Relaxed structures: P63/mmc TlInS2(0001) on P63mc ZnO(0001)A

6 cells of TlInS2(0001) on 8 of ZnO(0001)A, with [01-10] along [11-20]; the film is strained by −2.9% and −2.9% in the plane and +2.1% along its normal. The learned potential PET-MAD placed the film on the substrate, for up to three pairs of terminations. DFT then relaxed up to 6 Å on each side of the interface, with the rest of the substrate held and the rest of the film rigid, and the same atoms of each slab alone.

The interface (18 In, 72 O, 36 S, 18 Tl and 72 Zn atoms), relaxed in r2SCAN+rVV10:
216
Lattice="6.4641 0 0 0 11.1961 0 0 0 60.48" pbc="T T F"
Zn 4.85 2.807 7.257
Zn 1.618 8.405 7.257
O 4.848 1.047 8.085
O 3.324 3.684 8.091
O 6.367 3.687 8.091
O 1.616 6.645 8.085
O 0.092 9.282 8.091
O 3.135 9.285 8.091
O 1.618 0.937 8.17
O 4.85 6.535 8.17
Zn 1.617 4.67 8.491
Zn 4.849 10.268 8.491
Zn 0.111 1.802 8.861
Zn 3.121 1.805 8.863
Zn 4.845 4.796 8.87
Zn 3.343 7.4 8.861
Zn 6.353 7.403 8.863
Zn 1.613 10.394 8.87
O 1.618 4.664 10.565
O 4.85 10.262 10.565
O 3.228 1.867 10.811
O 6.459 1.868 10.806
O 4.848 4.662 10.812
O 3.226 7.466 10.806
O 6.46 7.465 10.811
O 1.615 10.26 10.812
Zn 1.614 0.933 11.4
Zn 4.846 0.889 11.356
Zn 0.039 3.752 11.359
Zn 3.193 3.751 11.361
Zn 1.614 6.487 11.356
Zn 4.846 6.531 11.4
Zn 6.425 9.35 11.361
Zn 3.271 9.35 11.359
O 1.616 0.933 13.343
O 4.848 0.933 13.343
O 0 3.732 13.343
O 3.232 3.732 13.343
O 1.616 6.531 13.343
O 4.848 6.531 13.343
O 0 9.33 13.343
O 3.232 9.33 13.343
Zn 0 1.866 13.968
Zn 3.232 1.866 13.968
Zn 1.616 4.665 13.968
Zn 4.848 4.665 13.968
Zn 0 7.464 13.968
Zn 3.232 7.464 13.968
Zn 1.616 10.263 13.968
Zn 4.848 10.263 13.968
O 0 1.866 15.944
O 3.232 1.866 15.944
O 1.616 4.665 15.944
O 4.848 4.665 15.944
O 0 7.464 15.944
O 3.232 7.464 15.944
O 1.616 10.263 15.944
O 4.848 10.263 15.944
Zn 1.616 0.933 16.569
Zn 4.848 0.933 16.569
Zn 0 3.732 16.569
Zn 3.232 3.732 16.569
Zn 1.616 6.531 16.569
Zn 4.848 6.531 16.569
Zn 0 9.33 16.569
Zn 3.232 9.33 16.569
O 1.616 0.933 18.545
O 4.848 0.933 18.545
O 0 3.732 18.545
O 3.232 3.732 18.545
O 1.616 6.531 18.545
O 4.848 6.531 18.545
O 0 9.33 18.545
O 3.232 9.33 18.545
Zn 0 1.866 19.17
Zn 3.232 1.866 19.17
Zn 1.616 4.665 19.17
Zn 4.848 4.665 19.17
Zn 0 7.464 19.17
Zn 3.232 7.464 19.17
Zn 1.616 10.263 19.17
Zn 4.848 10.263 19.17
O 0 1.866 21.146
O 3.232 1.866 21.146
O 1.616 4.665 21.146
O 4.848 4.665 21.146
O 0 7.464 21.146
O 3.232 7.464 21.146
O 1.616 10.263 21.146
O 4.848 10.263 21.146
Zn 1.616 0.933 21.771
Zn 4.848 0.933 21.771
Zn 0 3.732 21.771
Zn 3.232 3.732 21.771
Zn 1.616 6.531 21.771
Zn 4.848 6.531 21.771
Zn 0 9.33 21.771
Zn 3.232 9.33 21.771
O 1.616 0.933 23.747
O 4.848 0.933 23.747
O 0 3.732 23.747
O 3.232 3.732 23.747
O 1.616 6.531 23.747
O 4.848 6.531 23.747
O 0 9.33 23.747
O 3.232 9.33 23.747
Zn 0 1.866 24.372
Zn 3.232 1.866 24.372
Zn 1.616 4.665 24.372
Zn 4.848 4.665 24.372
Zn 0 7.464 24.372
Zn 3.232 7.464 24.372
Zn 1.616 10.263 24.372
Zn 4.848 10.263 24.372
O 3.236 1.887 26.325
O 6.419 1.906 26.337
O 1.62 4.673 26.332
O 1.63 10.218 26.343
O 4.868 10.258 26.329
O 4.842 4.675 26.363
O 0.017 7.45 26.374
O 3.249 7.467 26.376
Zn 1.595 0.934 26.755
Zn 4.821 0.904 26.979
Zn 3.207 3.748 27.015
Zn 0.022 3.781 27.012
Zn 1.639 6.499 27.027
Zn 4.861 6.528 26.953
Zn 3.284 9.346 27.017
Zn 6.444 9.33 27.015
O 1.551 0.931 28.715
O 4.804 0.976 28.928
O 3.262 3.702 28.965
O 6.442 3.757 28.986
O 1.685 6.556 28.999
O 0.081 9.277 28.978
O 3.274 9.354 28.997
O 4.879 6.528 29.055
Zn 6.421 1.89 29.2
Zn 1.655 10.283 29.268
Zn 3.177 1.849 29.364
Zn 4.827 4.631 29.429
Zn 0.073 7.438 29.396
Zn 3.259 7.516 29.377
Tl 1.662 4.656 30.794
Tl 5.002 10.316 30.763
Tl 1.991 0.985 31.661
S 4.086 4.675 33.022
S 0.77 6.648 33.015
S 4.045 8.472 33.09
S 0.801 2.787 33.221
S 0.847 10.36 33.193
S 4.112 0.997 33.292
In 2.954 6.574 34.419
In 6.175 4.813 34.529
In 3.026 2.922 34.647
In 6.168 8.382 34.578
In 3.013 10.257 34.67
In 6.274 0.985 34.796
S 1.879 4.77 36.02
S 5.17 2.912 36.135
S 5.073 6.576 36.07
S 1.879 8.412 36.063
S 5.174 10.273 36.139
S 1.975 0.992 36.188
Tl 4.071 0.991 38.389
Tl 0.839 2.857 38.389
Tl 4.071 4.723 38.389
Tl 0.839 6.589 38.389
Tl 4.071 8.455 38.389
Tl 0.839 10.321 38.389
S 1.916 0.988 40.705
S 5.148 2.854 40.705
S 1.916 4.72 40.705
S 5.148 6.586 40.705
S 1.916 8.452 40.705
S 5.148 10.318 40.705
In 6.225 0.989 42.186
In 2.993 2.855 42.186
In 6.225 4.721 42.186
In 2.993 6.587 42.186
In 6.225 8.453 42.186
In 2.993 10.319 42.186
S 4.069 0.99 43.668
S 0.837 2.856 43.668
S 4.069 4.722 43.668
S 0.837 6.588 43.668
S 4.069 8.454 43.668
S 0.837 10.32 43.668
Tl 1.914 0.99 45.981
Tl 5.146 2.855 45.981
Tl 1.914 4.721 45.981
Tl 5.146 6.588 45.981
Tl 1.914 8.454 45.981
Tl 5.146 10.32 45.981
S 4.054 0.986 48.286
S 0.85 2.853 48.299
S 4.054 4.718 48.286
S 0.85 6.585 48.299
S 4.054 8.45 48.286
S 0.85 10.317 48.299
In 6.204 0.984 49.782
In 3.006 2.852 49.757
In 6.204 4.716 49.782
In 3.006 6.584 49.757
In 6.204 8.448 49.782
In 3.006 10.316 49.757
S 5.143 2.849 51.236
S 5.143 6.581 51.236
S 5.143 10.313 51.236
S 1.908 0.985 51.268
S 1.908 4.717 51.268
S 1.908 8.449 51.268
Tl 0.792 2.85 53.221
Tl 0.792 6.582 53.221
Tl 0.792 10.314 53.221

The strained slab of P63/mmc TlInS2(0001) alone (18 In, 36 S and 18 Tl atoms), relaxed in r2SCAN+rVV10:
72
Lattice="6.4641 0 0 0 11.1961 0 0 0 35.84" pbc="T T F"
Tl 1.933 1.015 6.92
Tl 1.954 4.887 6.924
Tl 5.158 10.155 6.925
S 4.096 0.966 8.835
S 0.868 2.872 8.838
S 4.071 4.729 8.885
S 0.845 6.602 8.905
S 4.089 8.462 8.912
S 0.846 10.341 8.857
In 3.013 2.893 10.341
In 6.263 0.995 10.362
In 6.23 4.766 10.352
In 2.984 6.564 10.36
In 6.21 8.446 10.386
In 3.041 10.312 10.368
S 1.96 1.001 11.808
S 5.179 2.858 11.794
S 1.917 8.468 11.832
S 1.906 4.71 11.876
S 5.136 6.592 11.874
S 5.186 10.347 11.861
Tl 4.085 0.998 14.155
Tl 0.853 2.864 14.155
Tl 4.085 4.73 14.155
Tl 0.853 6.596 14.155
Tl 4.085 8.462 14.155
Tl 0.853 10.328 14.155
S 1.931 0.995 16.471
S 5.163 2.861 16.471
S 1.931 4.727 16.471
S 5.163 6.593 16.471
S 1.931 8.459 16.471
S 5.163 10.325 16.471
In 6.239 0.996 17.952
In 3.007 2.862 17.952
In 6.239 4.728 17.952
In 3.007 6.594 17.952
In 6.239 8.46 17.952
In 3.007 10.326 17.952
S 4.084 0.997 19.434
S 0.852 2.863 19.434
S 4.084 4.729 19.434
S 0.852 6.595 19.434
S 4.084 8.461 19.434
S 0.852 10.327 19.434
Tl 1.928 0.997 21.748
Tl 5.161 2.863 21.748
Tl 1.928 4.729 21.748
Tl 5.161 6.595 21.748
Tl 1.928 8.461 21.748
Tl 5.161 10.327 21.748
S 4.068 0.994 24.052
S 0.865 2.86 24.065
S 4.068 4.726 24.052
S 0.865 6.592 24.065
S 4.068 8.458 24.052
S 0.865 10.324 24.065
In 6.219 0.991 25.548
In 3.021 2.859 25.524
In 6.219 4.724 25.548
In 3.021 6.591 25.524
In 6.219 8.456 25.548
In 3.021 10.323 25.524
S 1.923 0.992 27.035
S 5.158 2.856 27.002
S 1.923 4.724 27.035
S 5.158 6.588 27.002
S 1.923 8.456 27.035
S 5.158 10.321 27.002
Tl 0.807 2.857 28.987
Tl 0.807 6.589 28.987
Tl 0.807 10.321 28.987

The interface (18 In, 72 O, 36 S, 18 Tl and 72 Zn atoms), relaxed in r2SCAN+rVV10:
216
Lattice="6.4641 0 0 0 11.1961 0 0 0 60.48" pbc="T T F"
O 1.612 0.902 7.158
O 6.432 3.749 7.163
O 3.259 3.75 7.161
O 4.845 6.5 7.158
O 0.027 9.348 7.161
O 3.2 9.347 7.163
Zn 0.236 2.005 7.739
Zn 2.99 2.005 7.736
Zn 1.613 4.393 7.729
Zn 4.846 4.667 7.667
Zn 3.468 7.602 7.739
Zn 6.222 7.603 7.736
Zn 4.845 9.991 7.729
Zn 1.614 10.265 7.667
O 3.242 1.861 9.675
O 6.452 1.861 9.679
O 1.615 4.678 9.672
O 4.847 4.666 9.716
O 0.01 7.459 9.675
O 3.22 7.459 9.679
O 1.615 10.264 9.716
O 4.848 10.276 9.672
Zn 1.615 0.912 10.315
Zn 4.846 0.931 10.318
Zn 3.249 3.742 10.313
Zn 6.445 3.743 10.314
Zn 1.614 6.529 10.318
Zn 4.847 6.51 10.315
Zn 0.017 9.341 10.313
Zn 3.213 9.341 10.314
O 1.616 0.933 12.284
O 4.848 0.933 12.284
O 0 3.732 12.284
O 3.232 3.732 12.284
O 1.616 6.531 12.284
O 4.848 6.531 12.284
O 0 9.33 12.284
O 3.232 9.33 12.284
Zn 0 1.866 12.91
Zn 3.232 1.866 12.91
Zn 1.616 4.665 12.91
Zn 4.848 4.665 12.91
Zn 0 7.464 12.91
Zn 3.232 7.464 12.91
Zn 1.616 10.263 12.91
Zn 4.848 10.263 12.91
O 0 1.866 14.885
O 3.232 1.866 14.885
O 1.616 4.665 14.885
O 4.848 4.665 14.885
O 0 7.464 14.885
O 3.232 7.464 14.885
O 1.616 10.263 14.885
O 4.848 10.263 14.885
Zn 1.616 0.933 15.511
Zn 4.848 0.933 15.511
Zn 0 3.732 15.511
Zn 3.232 3.732 15.511
Zn 1.616 6.531 15.511
Zn 4.848 6.531 15.511
Zn 0 9.33 15.511
Zn 3.232 9.33 15.511
O 1.616 0.933 17.486
O 4.848 0.933 17.486
O 0 3.732 17.486
O 3.232 3.732 17.486
O 1.616 6.531 17.486
O 4.848 6.531 17.486
O 0 9.33 17.486
O 3.232 9.33 17.486
Zn 0 1.866 18.112
Zn 3.232 1.866 18.112
Zn 1.616 4.665 18.112
Zn 4.848 4.665 18.112
Zn 0 7.464 18.112
Zn 3.232 7.464 18.112
Zn 1.616 10.263 18.112
Zn 4.848 10.263 18.112
O 0 1.866 20.087
O 3.232 1.866 20.087
O 1.616 4.665 20.087
O 4.848 4.665 20.087
O 0 7.464 20.087
O 3.232 7.464 20.087
O 1.616 10.263 20.087
O 4.848 10.263 20.087
Zn 1.616 0.933 20.713
Zn 4.848 0.933 20.713
Zn 0 3.732 20.713
Zn 3.232 3.732 20.713
Zn 1.616 6.531 20.713
Zn 4.848 6.531 20.713
Zn 0 9.33 20.713
Zn 3.232 9.33 20.713
O 1.616 0.933 22.688
O 4.848 0.933 22.688
O 0 3.732 22.688
O 3.232 3.732 22.688
O 1.616 6.531 22.688
O 4.848 6.531 22.688
O 0 9.33 22.688
O 3.232 9.33 22.688
Zn 0 1.866 23.314
Zn 3.232 1.866 23.314
Zn 1.616 4.665 23.314
Zn 4.848 4.665 23.314
Zn 0 7.464 23.314
Zn 3.232 7.464 23.314
Zn 1.616 10.263 23.314
Zn 4.848 10.263 23.314
O 4.86 4.621 25.237
O 3.217 1.843 25.282
O 0.017 1.857 25.279
O 1.635 4.755 25.293
O 0.001 7.452 25.299
O 3.236 7.456 25.303
O 4.853 10.233 25.277
O 1.615 10.298 25.354
Zn 0.026 3.74 25.845
Zn 3.235 3.728 25.835
Zn 4.855 0.923 25.866
Zn 4.851 6.469 25.894
Zn 3.245 9.315 25.901
Zn 6.454 9.305 25.91
Zn 1.611 0.998 26.018
Zn 1.617 6.607 26.012
O 4.868 0.821 27.798
O 3.174 3.718 27.775
O 0.15 3.765 27.773
O 4.849 6.249 27.803
O 0.019 9.277 27.916
O 3.217 9.301 27.91
O 1.599 1.021 28.079
O 1.614 6.693 28.109
Zn 1.679 4.783 28.184
Zn 1.612 10.305 28.183
Zn 4.853 10.227 28.463
Zn 3.416 1.939 28.585
Zn 6.359 1.966 28.63
Zn 4.892 4.436 28.559
Zn 3.425 7.42 28.654
Zn 6.264 7.39 28.689
O 4.951 2.822 29.676
O 4.834 7.696 29.996
Tl 5.03 9.763 31.087
Tl 3.798 5.567 31.2
Tl 3.392 1.605 31.334
S 5.603 1.395 33.205
S 2.445 10.71 33.248
S 2.408 3.329 33.258
S 5.634 5.168 33.266
S 2.431 7.036 33.273
S 5.667 8.855 33.385
In 1.349 1.423 34.669
In 4.586 3.281 34.691
In 1.345 5.206 34.725
In 4.538 6.966 34.772
In 1.406 8.912 34.769
In 4.573 10.79 34.76
S 3.486 1.446 36.23
S 0.275 3.3 36.165
S 0.269 7.051 36.225
S 0.291 10.791 36.217
S 3.486 5.129 36.263
S 3.524 8.891 36.27
Tl 5.659 1.435 38.501
Tl 2.426 3.301 38.501
Tl 5.659 5.167 38.501
Tl 2.426 7.033 38.501
Tl 5.659 8.899 38.501
Tl 2.426 10.765 38.501
S 3.504 1.432 40.817
S 0.272 3.298 40.817
S 3.504 5.164 40.817
S 0.272 7.03 40.817
S 3.504 8.896 40.817
S 0.272 10.762 40.817
In 1.348 1.433 42.298
In 4.58 3.299 42.298
In 1.348 5.165 42.298
In 4.58 7.031 42.298
In 1.348 8.897 42.298
In 4.58 10.763 42.298
S 5.657 1.435 43.78
S 2.425 3.3 43.78
S 5.657 5.167 43.78
S 2.425 7.032 43.78
S 5.657 8.899 43.78
S 2.425 10.765 43.78
Tl 3.502 1.434 46.094
Tl 0.27 3.3 46.094
Tl 3.502 5.166 46.094
Tl 0.27 7.032 46.094
Tl 3.502 8.898 46.094
Tl 0.27 10.764 46.094
S 5.642 1.431 48.398
S 2.438 3.297 48.411
S 5.642 5.163 48.398
S 2.438 7.029 48.411
S 5.642 8.895 48.398
S 2.438 10.761 48.411
In 1.328 1.429 49.894
In 4.594 3.296 49.87
In 1.328 5.161 49.894
In 4.594 7.028 49.87
In 1.328 8.893 49.894
In 4.594 10.76 49.87
S 0.267 3.294 51.348
S 0.267 7.026 51.348
S 0.267 10.758 51.348
S 3.496 1.429 51.381
S 3.496 5.161 51.381
S 3.496 8.893 51.381
Tl 2.38 3.294 53.333
Tl 2.38 7.026 53.333
Tl 2.38 10.758 53.333
